Relaxed surfaces of V2H2C (P-3m1)

Miller indices refer to the conventional cell with roughly a = 2.9 Å, c = 4.7 Å. A slab's termination, or an adsorbate's site, needn't be the most stable one. Unless it was free, the lattice is the bulk crystal's, which may come from another functional.

A (01-11) slab (6 C, 12 H and 12 V atoms), relaxed in r2SCAN:
30
Lattice="2.9739 0 0 -1.487 5.4169 0 0 0 27.1371" pbc="T T F"
H 1.486 2.987 7.149
C -0.001 0.01 7.804
V -0.001 4.089 7.841
V 1.485 1.345 8.18
H -0.001 2.431 8.512
H -0.001 4.201 9.568
V 1.486 5.272 9.957
C 1.486 1.24 10.154
V -0.001 2.608 10.415
H 1.486 3.683 10.802
H 1.486 5.407 11.791
V 1.485 1.088 12.189
C -0.001 2.445 12.439
V 1.488 3.809 12.661
H -0.001 4.907 13.063
H 1.488 1.215 14.074
V -0.001 2.314 14.476
C 1.487 3.678 14.698
V 0.002 5.035 14.948
H 0 0.715 15.347
H 0.001 2.44 16.335
V 1.488 3.515 16.722
C 0.001 4.882 16.983
V 0.001 0.851 17.181
H 1.488 1.922 17.569
H 1.488 3.692 18.625
V 0.002 4.778 18.957
C 0.001 0.695 19.334
V 1.488 2.034 19.296
H 0.001 3.136 19.988

A (0001) slab (3 C, 6 H and 6 V atoms), relaxed in r2SCAN:
15
Lattice="2.9739 0 0 -1.487 2.5755 0 0 0 27.8194" pbc="T T F"
H 0 1.717 7.132
V 1.487 0.858 8.092
C 0 0 9.141
V 0 1.717 10.235
H 1.487 0.858 11.012
H 0 1.717 12.049
V 1.487 0.858 12.82
C 0 0 13.91
V 0 1.717 14.999
H 1.487 0.858 15.771
H 0 1.717 16.808
V 1.487 0.858 17.584
C 0 0 18.678
V 0 1.717 19.727
H 1.487 0.858 20.687
